Relaxed surfaces of CoRu (Pmma)

Miller indices refer to the conventional cell with roughly a = 4.1 Å, b = 2.6 Å, c = 4.5 Å. A slab's termination, or an adsorbate's site, needn't be the most stable one. Unless it was free, the lattice is the bulk crystal's, which may come from another functional.

A (001) slab (8 Co and 8 Ru atoms, net moment 1 μB), relaxed in r2SCAN:
16
Lattice="2.654 0 0 0 4.1335 0 0 0 30.6528" pbc="T T F"
Co 0 3.1 7.297
Ru 1.327 1.033 7.924
Ru 1.327 3.1 9.478
Co 0 1.033 10.172
Co 0 3.1 11.628
Ru 1.327 1.033 12.338
Ru 1.327 3.1 13.89
Co 0 1.033 14.6
Co 0 3.1 16.053
Ru 1.327 1.033 16.763
Ru 1.327 3.1 18.315
Co 0 1.033 19.024
Co 0 3.1 20.481
Ru 1.327 1.033 21.175
Ru 1.327 3.1 22.728
Co 0 1.033 23.356

A (011) slab (20 Co and 20 Ru atoms), relaxed in r2SCAN:
40
Lattice="4.1335 0 0 0 10.3139 0 0 0 24.3171" pbc="T T F"
Ru 3.1 3.238 7.278
Ru 3.1 8.395 7.278
Co 3.1 0.651 7.353
Co 3.1 5.808 7.353
Co 1.033 1.845 8
Ru 1.033 4.491 7.957
Co 1.033 7.002 8
Ru 1.033 9.648 7.957
Ru 3.1 1.943 9.481
Co 3.1 4.574 9.517
Ru 3.1 7.1 9.481
Co 3.1 9.731 9.517
Ru 1.033 3.244 10.243
Ru 1.033 8.401 10.243
Co 1.033 0.614 10.255
Co 1.033 5.771 10.255
Ru 3.1 0.558 11.774
Co 3.1 3.173 11.794
Ru 3.1 5.715 11.774
Co 3.1 8.33 11.794
Ru 1.033 1.867 12.543
Co 1.033 4.409 12.523
Ru 1.033 7.024 12.543
Co 1.033 9.566 12.523
Co 3.1 1.811 14.062
Ru 3.1 4.339 14.075
Co 3.1 6.968 14.062
Ru 3.1 9.496 14.075
Ru 1.033 0.483 14.836
Co 1.033 3.009 14.8
Ru 1.033 5.64 14.836
Co 1.033 8.166 14.8
Co 3.1 0.58 16.317
Co 3.1 5.737 16.317
Ru 3.1 3.091 16.361
Ru 3.1 8.248 16.361
Co 1.033 1.775 16.964
Ru 1.033 4.344 17.039
Co 1.033 6.932 16.964
Ru 1.033 9.501 17.039

A (111) slab (24 Co and 24 Ru atoms), relaxed in r2SCAN:
48
Lattice="4.9122 0 0 -2.0444 9.9072 0 0 0 24.7284" pbc="T T F"
Ru -0.476 4.876 7.245
Ru 0.958 9.829 7.245
Co 3.652 2.302 7.276
Co 0.174 7.256 7.276
Ru 1.244 3.026 7.529
Ru 2.678 7.98 7.529
Co 0.515 0.6 7.618
Co 1.949 5.554 7.618
Co 2.309 1.383 9.198
Ru 3.014 3.905 9.191
Co -1.169 6.337 9.198
Ru -0.464 8.858 9.191
Ru -0.13 2.043 9.514
Co 0.546 4.556 9.528
Ru 1.304 6.997 9.514
Co 1.98 9.51 9.528
Co 0.869 0.388 11.199
Ru 1.587 2.914 11.212
Co 2.303 5.341 11.199
Ru 3.021 7.868 11.212
Ru 3.325 1.039 11.52
Co 4.042 3.553 11.534
Ru -0.153 5.993 11.52
Co 0.564 8.507 11.534
Ru 0.153 1.901 13.208
Co 0.87 4.34 13.194
Ru 1.587 6.855 13.208
Co 2.304 9.294 13.194
Ru 1.891 0.026 13.516
Co 2.609 2.552 13.53
Ru 3.325 4.98 13.516
Co -0.869 7.506 13.53
Ru 3.608 0.896 15.215
Co -0.546 3.337 15.2
Ru 0.13 5.85 15.215
Co 0.888 8.291 15.2
Co 1.169 1.557 15.531
Ru 1.898 3.989 15.537
Co 2.603 6.51 15.531
Ru -1.58 8.942 15.537
Co 2.963 2.34 17.11
Co -0.515 7.293 17.11
Ru 3.668 4.867 17.2
Ru 0.19 9.821 17.2
Co 4.739 0.638 17.452
Ru 0.476 3.018 17.483
Co 1.26 5.592 17.452
Ru 1.909 7.972 17.483
